Relaxed surfaces of Sr4Ga10Sn13 (I-43m)

Miller indices refer to the conventional cell with roughly a = 11.4 Å. A slab's termination, or an adsorbate's site, needn't be the most stable one. Unless it was free, the lattice is the bulk crystal's, which may come from another functional.

A (110) slab (40 Ga, 52 Sn and 16 Sr atoms), relaxed in r2SCAN with the first 40 atoms held:
108
Lattice="11.4835 0 0 0 16.2401 0 0 0 31.6401" pbc="T T F"
Sn 9.833 0 13.213
Sn 4.092 8.12 13.213
Ga 0 2.03 13.79
Ga 5.742 6.09 13.79
Ga 5.742 10.15 13.79
Ga 0 14.21 13.79
Ga 7.289 0 13.948
Sn 4.714 3.62 13.927
Sn 10.456 4.5 13.927
Ga 1.547 8.12 13.948
Sn 10.456 11.74 13.927
Sn 4.714 12.62 13.927
Sr 3.688 0 14.664
Sr 9.43 8.12 14.664
Sn 6.769 2.167 15.38
Sn 1.027 5.953 15.38
Sn 1.027 10.287 15.38
Sn 6.769 14.073 15.38
Ga 2.871 4.06 15.82
Ga 8.613 4.06 15.82
Ga 2.871 12.18 15.82
Ga 8.613 12.18 15.82
Sn 1.027 2.167 16.26
Sn 6.769 5.953 16.26
Sn 6.769 10.287 16.26
Sn 1.027 14.073 16.26
Sr 9.43 0 16.976
Sr 3.688 8.12 16.976
Ga 1.547 0 17.692
Sn 10.456 3.62 17.713
Sn 4.714 4.5 17.713
Ga 7.289 8.12 17.692
Sn 4.714 11.74 17.713
Sn 10.456 12.62 17.713
Ga 5.742 2.03 17.85
Ga 0 6.09 17.85
Ga 0 10.15 17.85
Ga 5.742 14.21 17.85
Sn 4.092 0 18.427
Sn 9.833 8.12 18.427
Sn 6.5 2.402 7.811
Sn 0.759 5.718 7.811
Ga 1.806 3.375 8.566
Ga 7.548 4.745 8.566
Sr 3.605 0.263 9.203
Sr 9.347 7.857 9.203
Sn 9.555 11.828 9.212
Sn 3.813 12.532 9.212
Ga 7.16 0.351 9.396
Ga 1.418 7.769 9.396
Sn 4.503 3.653 9.485
Sn 10.245 4.467 9.485
Sn 0.639 10.376 9.509
Sn 6.38 13.984 9.509
Ga 11.442 1.983 9.592
Ga 5.701 6.137 9.592
Ga 5.291 10.462 10.114
Ga 11.033 13.898 10.114
Sn 9.712 0.025 10.191
Sn 3.97 8.095 10.191
Sn 7.363 9.568 11.646
Ga 9.956 10.454 11.616
Ga 4.214 13.906 11.616
Sn 1.622 14.793 11.646
Sn 1.598 1.517 11.757
Ga 4.184 2.215 11.762
Sr 7.834 2.852 11.826
Sr 2.092 5.269 11.826
Ga 9.926 5.905 11.762
Sn 7.34 6.603 11.757
Sn 0.027 8.152 11.756
Sn 5.769 16.208 11.756
Sr 2.22 11.151 12.366
Sr 7.961 13.209 12.366
Sr 2.22 3.031 19.274
Sr 7.961 5.089 19.274
Sr 7.834 10.972 19.814
Sr 2.092 13.389 19.814
Sn 0.027 0.032 19.884
Sn 5.769 8.088 19.884
Sn 1.598 9.637 19.883
Ga 4.184 10.335 19.879
Ga 9.926 14.025 19.879
Sn 7.34 14.723 19.883
Sn 7.363 1.448 19.994
Ga 9.956 2.334 20.024
Ga 4.214 5.786 20.024
Sn 1.622 6.673 19.994
Sn 9.712 8.145 21.449
Sn 3.97 16.215 21.449
Ga 5.291 2.342 21.526
Ga 11.033 5.778 21.526
Ga 11.442 10.103 22.048
Ga 5.701 14.257 22.048
Sn 0.639 2.256 22.131
Sn 6.38 5.864 22.131
Ga 7.16 8.471 22.244
Sn 4.503 11.773 22.156
Sn 10.245 12.587 22.156
Ga 1.418 15.889 22.244
Sn 9.555 3.708 22.429
Sn 3.813 4.412 22.429
Sr 3.605 8.383 22.438
Sr 9.347 15.977 22.438
Ga 1.806 11.495 23.074
Ga 7.548 12.866 23.074
Sn 6.5 10.522 23.829
Sn 0.759 13.838 23.829

A (110) slab (20 Ga, 26 Sn and 8 Sr atoms), relaxed in r2SCAN with the first 22 atoms held:
54
Lattice="9.945 0 0 -3.315 9.3762 0 0 0 30.1871" pbc="T T F"
Ga 0.893 1.263 12.179
Sn 6.396 1.251 12.2
Sn -0.953 6.447 12.2
Ga 4.972 3.516 12.337
Ga 1.657 5.86 12.337
Sn 2.362 3.341 12.914
Sn 0 0 14.367
Sr 3.557 0 14.367
Ga 7.266 0 14.367
Sr -1.186 3.354 14.367
Sn 5.454 5.196 14.367
Ga -2.422 6.85 14.367
Sn 3.081 6.874 14.367
Sn 2.362 3.341 15.82
Ga 4.972 3.516 16.397
Ga 1.657 5.86 16.397
Sn 6.396 1.251 16.534
Sn -0.953 6.447 16.534
Ga 0.893 1.263 16.555
Sr 5.444 7.699 17.271
Sn 8.769 2.09 17.987
Sn -0.953 8.964 17.987
Sn 5.837 8.254 7.932
Sn 5.25 1.928 7.963
Sn 0.067 5.593 7.963
Ga 7.635 0.948 8.593
Ga -1.651 7.514 8.593
Ga 4.417 6.246 8.82
Sr 2.422 3.425 9.574
Sn 5.785 4.202 9.825
Sn 2.033 6.854 9.825
Ga 5.08 0.155 10.075
Ga -1.547 4.842 10.075
Sn 8.765 2.188 10.742
Sn -0.859 8.993 10.742
Sr 5.376 7.603 11.699
Ga 4.966 0.034 18.442
Ga -1.624 4.693 18.442
Sn 5.658 4.339 18.822
Sn 2.205 6.781 18.822
Sr 2.22 3.139 19.231
Sn 5.619 1.868 20.364
Sn -0.112 5.92 20.364
Ga 4.224 5.973 20.403
Ga 8.313 1.289 20.593
Ga -1.556 8.267 20.593
Sn 5.742 8.121 20.825
Sr 7.038 4.662 21.807
Sr 2.049 8.189 21.807
Ga 3.978 2.756 22.338
Ga 1.272 4.669 22.338
Sn 2.251 0.755 22.506
Sn -0.038 2.374 22.506
Sn 3.765 5.325 23.093

A (321) slab (40 Ga, 52 Sn and 16 Sr atoms), relaxed in r2SCAN with the first 43 atoms held:
108
Lattice="9.945 0 0 -3.315 24.8072 0 0 0 27.6605" pbc="T T F"
Sn 5.454 17.335 11.852
Sn 2.362 19.689 11.968
Sn -0.953 12.117 12.121
Sn 0 5.316 12.184
Sr 3.557 5.316 12.184
Ga 7.266 5.316 12.184
Ga 1.657 11.518 12.184
Ga 4.972 23.921 12.184
Sr 5.444 13.542 12.409
Sn 2.362 8.948 12.464
Sn -0.953 14.971 12.671
Ga 0.893 21.741 12.773
Sn 6.396 21.736 12.797
Sn 2.362 23.944 12.787
Ga 0.893 2.929 13.011
Sn 6.396 2.952 13.003
Ga 4.972 9.303 12.952
Ga 1.657 15.504 12.952
Sr -1.186 18.728 13.058
Sn 8.769 1.366 13.553
Ga 0.893 7.225 13.838
Sn 6.396 7.207 13.822
Sn 2.139 13.193 14.218
Sn 2.362 17.787 14.165
Sr -1.186 24.432 14.156
Ga 8.287 11.075 14.486
Ga 4.972 17.276 14.486
Sn 8.769 8.475 14.921
Sn 5.677 10.829 15.037
Sn 2.362 3.258 15.191
Ga 4.972 2.658 15.254
Ga -1.657 15.061 15.254
Ga -2.679 21.263 15.254
Sn 0 21.263 15.254
Sr 3.557 21.263 15.254
Sn 5.677 0.089 15.533
Sr 8.759 4.682 15.478
Sn 2.362 6.111 15.74
Ga 4.208 12.881 15.842
Sn -0.234 12.876 15.866
Sn 5.677 15.085 15.856
Ga 8.287 0.443 16.021
Ga 4.972 6.645 16.021
Sn -1.082 9.991 7.878
Sn 3.715 0.679 8.436
Sn -0.793 7.133 8.422
Sr 5.657 17.61 8.6
Sn 5.212 21.048 8.64
Ga 1.38 9.974 8.792
Sn 6.786 14.152 8.812
Ga 6.409 0.961 8.873
Sn 2.967 3.584 8.879
Ga 5.704 3.401 9.227
Sn -1.071 17.946 9.215
Ga 4.209 14.059 9.278
Sn 5.397 23.983 9.475
Ga 1.044 5.473 9.602
Sn 6.828 5.865 9.562
Ga 5.103 7.819 9.715
Sr 0.386 14.049 9.747
Ga -2.378 20.283 9.691
Sn 2.471 7.748 9.781
Ga 7.652 11.718 9.751
Sr 2.327 22.512 9.846
Sn 3.072 11.764 9.863
Ga -1.85 24.507 9.905
Sr 8.967 2.619 10.299
Ga 1.251 17.957 10.319
Sn 5.465 10.334 10.459
Ga 7.558 16.019 10.678
Sn 3.11 16.056 10.654
Sn -1.203 22.201 11.109
Ga 5.084 1.246 11.236
Sn 2.47 1.873 11.167
Ga 4.995 19.981 11.235
Sr 8.483 8.756 11.526
Sr 2.322 9.878 15.738
Sn 6.447 18.794 16.146
Ga 0.995 18.932 16.231
Sr 1.956 15.533 16.581
Sn -1.069 17.197 16.85
Ga 0.911 23.125 17.001
Sn 6.314 23.11 16.995
Sn 5.391 4.411 17.326
Sn 5.686 8.949 17.291
Ga 8.316 8.524 17.626
Ga 1.784 2.403 17.821
Sr 6.966 12.209 17.816
Sn -1.25 24.499 17.796
Sn 9.082 2.09 18.018
Sr -1.34 20.686 18.206
Ga 4.788 18.553 18.305
Sn 3.301 12.887 18.432
Ga 1.873 6.165 18.484
Ga 0.534 13.099 18.488
Sn 2.337 19.718 18.508
Sr 5.311 1.379 18.574
Ga 7.692 4.192 18.597
Sn 4.65 15.785 18.606
Sn -0.752 6.29 18.802
Sn -0.042 10.444 18.768
Ga 5.17 21.111 18.798
Ga 4.153 10.386 18.947
Ga 7.208 15.614 18.864
Sn 2.829 22.528 18.856
Sn 2.141 8.789 19.291
Sn 3.298 4.053 19.402
Sn -0.235 15.63 19.464

A (310) slab (30 Ga, 39 Sn and 12 Sr atoms), relaxed in r2SCAN with the first 31 atoms held:
81
Lattice="11.4835 0 0 -5.7417 18.157 0 0 0 26.2942" pbc="T T F"
Ga 7.289 2.653 11.19
Ga -2.871 16.341 11.331
Ga 2.871 16.341 11.331
Ga 1.547 11.873 11.472
Sn 9.833 2.982 11.847
Sr 7.795 6.229 11.848
Sn 1.027 14.451 11.784
Sr -2.054 12.193 12.113
Ga 0 0.908 12.239
Ga 4.195 5.588 12.169
Ga 5.742 9.986 12.239
Sn 1.65 4.931 12.497
Sn 6.769 14.845 12.572
Sn -1.027 17.582 12.828
Sn 5.742 3.631 13.147
Sn -1.027 8.626 13.073
Sn 4.714 16.794 13.222
Sn 4.714 7.838 13.466
Sn 1.027 10.575 13.722
Sn 1.65 2.332 13.797
Ga 4.195 1.675 14.125
Ga 0 6.355 14.055
Ga 0 15.433 14.055
Sr 3.688 13.227 14.181
Sr 7.795 1.034 14.446
Sn 9.833 4.281 14.447
Sn 6.769 10.969 14.51
Ga -4.195 13.547 14.822
Ga -2.871 9.078 14.963
Ga 2.871 9.078 14.963
Ga 7.289 4.61 15.104
Sn 4.643 10.684 7.977
Sn 1.827 4.885 8.207
Sn -0.675 6.555 8.579
Sn 6.684 3.679 8.724
Ga 9.453 4.155 8.689
Sn 7.33 11.87 8.757
Ga -1.591 12.538 8.826
Sr 2.421 13.389 8.768
Ga 0.345 2.628 8.875
Ga 1.12 16.364 8.905
Sr 9.227 0.71 9.134
Ga 5.313 8.303 9.071
Sn 0.2 10.7 9.374
Sn 4.56 5.726 9.458
Sn -1.118 14.988 9.737
Sn 5.039 15.887 9.731
Sn 1.164 0.084 9.919
Sn 7.534 9.368 10.229
Ga -1.329 8.638 10.345
Ga 5.909 13.416 10.433
Ga 0 4.729 10.508
Sr 3.631 2.406 10.734
Sn 4.105 11.425 10.81
Sn 6.62 0.066 10.917
Sr 1.94 8.202 11.124
Sr -3.685 17.066 15.068
Sn 6.744 7.186 15.44
Sn -1.596 13.848 15.444
Sr 3.89 5.037 15.521
Ga -0.191 2.525 15.83
Ga -0.077 11.57 15.984
Ga 4.309 16.718 16.008
Sn 1.745 15.858 16.083
Sn 1.053 7.476 16.344
Sn 4.656 10.67 16.508
Sn 4.726 1.415 16.776
Ga 4.413 7.979 16.903
Sn 5.95 14.735 16.971
Ga 1.112 4.877 17.221
Sn -1.168 9.35 17.177
Ga -0.476 16.916 17.243
Sn 9.564 1.017 17.348
Ga 2.339 2.653 17.325
Sr 9.455 5.982 17.29
Sn 7.207 2.979 17.447
Sr -3.409 11.846 17.493
Ga 3.941 13.045 17.521
Sn 1.303 13.356 17.541
Sn -1.37 14.614 18.302
Sn -0.029 2.822 18.676

A (211) slab (30 Ga, 39 Sn and 12 Sr atoms), relaxed in r2SCAN with the first 32 atoms held:
81
Lattice="9.945 0 0 0 16.2401 0 0 0 29.3019" pbc="T T F"
Sr 5.444 0 12.226
Sn 8.992 1.453 12.213
Sn 8.992 14.787 12.213
Ga 1.657 2.03 12.388
Ga 1.657 14.21 12.388
Sn 2.362 4.5 13.148
Sn 2.362 11.74 13.148
Ga 4.972 4.06 13.56
Sn 0 8.12 13.56
Sr 3.557 8.12 13.56
Ga 7.266 8.12 13.56
Ga 4.972 12.18 13.56
Sn 2.139 0 14.069
Ga 8.287 2.03 14.732
Ga 8.287 14.21 14.732
Ga 0.893 5.932 14.823
Sn 6.396 5.953 14.811
Ga 0.893 10.308 14.823
Sn 6.396 10.287 14.811
Sn 5.677 2.167 15.319
Sn 5.677 14.073 15.319
Ga 4.208 0 15.722
Sn 9.711 0 15.746
Sn 8.769 4.5 15.65
Sn 8.769 11.74 15.65
Sr 2.129 2.904 16.571
Sr 2.129 13.336 16.571
Sn 2.362 6.667 16.901
Sr 8.759 8.12 16.914
Sn 2.362 9.573 16.901
Ga 4.972 6.09 17.076
Ga 4.972 10.15 17.076
Sn 8.682 3.911 8.37
Sn 8.682 12.329 8.37
Ga 6.978 6.057 8.642
Ga 6.978 10.183 8.642
Sn 6.658 0 8.796
Ga 4.055 0 8.976
Sn 8.634 8.12 9.337
Ga 1.145 3.97 9.37
Ga 1.145 12.27 9.37
Sr 0.332 0 9.487
Sn 3.053 2.193 10.023
Ga 4.924 6.032 10.013
Ga 4.924 10.209 10.013
Sn 3.053 14.047 10.023
Ga 7.548 2.183 10.082
Ga 7.548 14.057 10.082
Sn 2.337 6.001 10.596
Sn 2.337 10.24 10.596
Sn 5.42 3.549 10.95
Sn 5.42 12.691 10.95
Ga 0.791 8.12 10.978
Sn 6.306 8.12 11.097
Sr 8.626 5.132 12.049
Sr 8.626 11.108 12.049
Sr 6.944 0 17.742
Sn 5.718 3.596 17.812
Sn 5.718 12.644 17.812
Ga 0.616 0 18.276
Sn 3.436 0 18.292
Ga 8.338 4.221 18.295
Ga 8.338 12.019 18.295
Sn 5.412 8.12 18.765
Sn 9.604 2.208 19.615
Sn 9.604 14.032 19.615
Ga 4.541 2.062 19.743
Ga 1.953 6.203 19.661
Ga 1.953 10.037 19.661
Ga 4.541 14.178 19.743
Sn 9.235 6.133 19.945
Sn 9.235 10.108 19.945
Sn 2.273 3.538 20.144
Sn 2.273 12.702 20.144
Ga 7.614 8.12 20.288
Sr 5.555 5.336 20.562
Sr 5.555 10.904 20.562
Sn 3.412 8.12 20.95
Sr 1.938 0 21.123
Sn 6.972 1.429 21.11
Sn 6.972 14.811 21.11

A (111) slab (40 Ga, 52 Sn and 16 Sr atoms), relaxed in r2SCAN with the first 48 atoms held:
108
Lattice="16.2401 0 0 8.12 14.0643 0 0 0 29.2956" pbc="T T F"
Ga 8.12 2.162 11.908
Ga 5.932 5.951 11.908
Ga 10.308 5.951 11.908
Ga 4.06 0 12.672
Ga 12.18 0 12.672
Ga 2.03 3.516 12.672
Ga 14.21 3.516 12.672
Ga 6.09 10.548 12.672
Ga 10.15 10.548 12.672
Sr 13.336 7.699 13.144
Sr 19.144 7.699 13.144
Sr 16.24 12.73 13.144
Sn 16.24 5.196 13.154
Sn 12.62 11.466 13.154
Sn 19.86 11.466 13.154
Sn 5.953 1.759 13.377
Sn 10.287 1.759 13.377
Sn 4.5 4.276 13.377
Sn 11.74 4.276 13.377
Sn 6.667 8.029 13.377
Sn 9.573 8.029 13.377
Sn 2.167 1.251 14.096
Sn 14.073 1.251 14.096
Sn 8.12 11.562 14.096
Sn 16.24 9.376 14.33
Sr 8.12 4.688 14.572
Ga 0 0 14.966
Ga 16.24 6.85 15.223
Ga 14.052 10.639 15.223
Ga 18.428 10.639 15.223
Ga 6.09 1.172 15.987
Ga 10.15 1.172 15.987
Ga 4.06 4.688 15.987
Ga 12.18 4.688 15.987
Ga 6.09 8.204 15.987
Ga 10.15 8.204 15.987
Sn 3.62 2.09 16.469
Sn 12.62 2.09 16.469
Sr 16.24 3.354 16.459
Sn 8.12 9.885 16.469
Sr 11.024 12.388 16.459
Sr 21.456 12.388 16.459
Sn 14.073 6.447 16.692
Sn 18.407 6.447 16.692
Sn 12.62 8.964 16.692
Sn 19.86 8.964 16.692
Sn 14.787 12.717 16.692
Sn 17.693 12.717 16.692
Sn 0 0 7.073
Ga 1.847 1.067 8.628
Ga 14.393 1.067 8.628
Ga 8.12 11.931 8.628
Sn 8.12 0.714 9.587
Sn 4.679 6.675 9.587
Sn 11.561 6.675 9.587
Ga 14.001 5.775 9.941
Ga 18.479 5.775 9.941
Ga 12.002 9.238 9.941
Ga 20.479 9.238 9.941
Ga 14.241 13.116 9.941
Ga 18.239 13.116 9.941
Sn 14.807 3.259 10.01
Sn 17.673 3.259 10.01
Sn 10.226 11.193 10.01
Sn 22.254 11.193 10.01
Sn 11.659 13.676 10.01
Sn 20.821 13.676 10.01
Sr 5.02 2.898 10.327
Sr 11.22 2.898 10.327
Sr 8.12 8.268 10.327
Sn 16.24 6.921 10.766
Sn 14.114 10.604 10.766
Sn 18.366 10.604 10.766
Sn 8.12 4.688 10.9
Sr 0 0 11.518
Ga 16.24 9.376 11.686
Sn 8.12 2.101 17.5
Sn 5.879 5.982 17.5
Sn 10.361 5.982 17.5
Sn 0 0 17.584
Sr 16.24 9.376 17.626
Ga 8.12 4.688 17.924
Ga 2.186 1.262 18.58
Ga 14.054 1.262 18.58
Ga 8.12 11.54 18.58
Sr 5.232 3.021 19.244
Sr 11.008 3.021 19.244
Sr 8.12 8.023 19.244
Ga 13.955 6.027 19.434
Ga 18.525 6.027 19.434
Ga 12.197 9.071 19.434
Ga 20.283 9.071 19.434
Ga 14.483 13.03 19.434
Ga 17.998 13.03 19.434
Sn 14.858 3.484 19.824
Sn 17.622 3.484 19.824
Sn 10.447 11.125 19.824
Sn 22.033 11.125 19.824
Sn 11.829 13.519 19.824
Sn 20.652 13.519 19.824
Sn 8.12 0.888 20.228
Sn 4.829 6.588 20.228
Sn 11.411 6.588 20.228
Sn 16.24 7.038 20.472
Sn 14.215 10.545 20.472
Sn 18.265 10.545 20.472
Sr 0 0 20.761
Ga 16.24 9.376 21.594
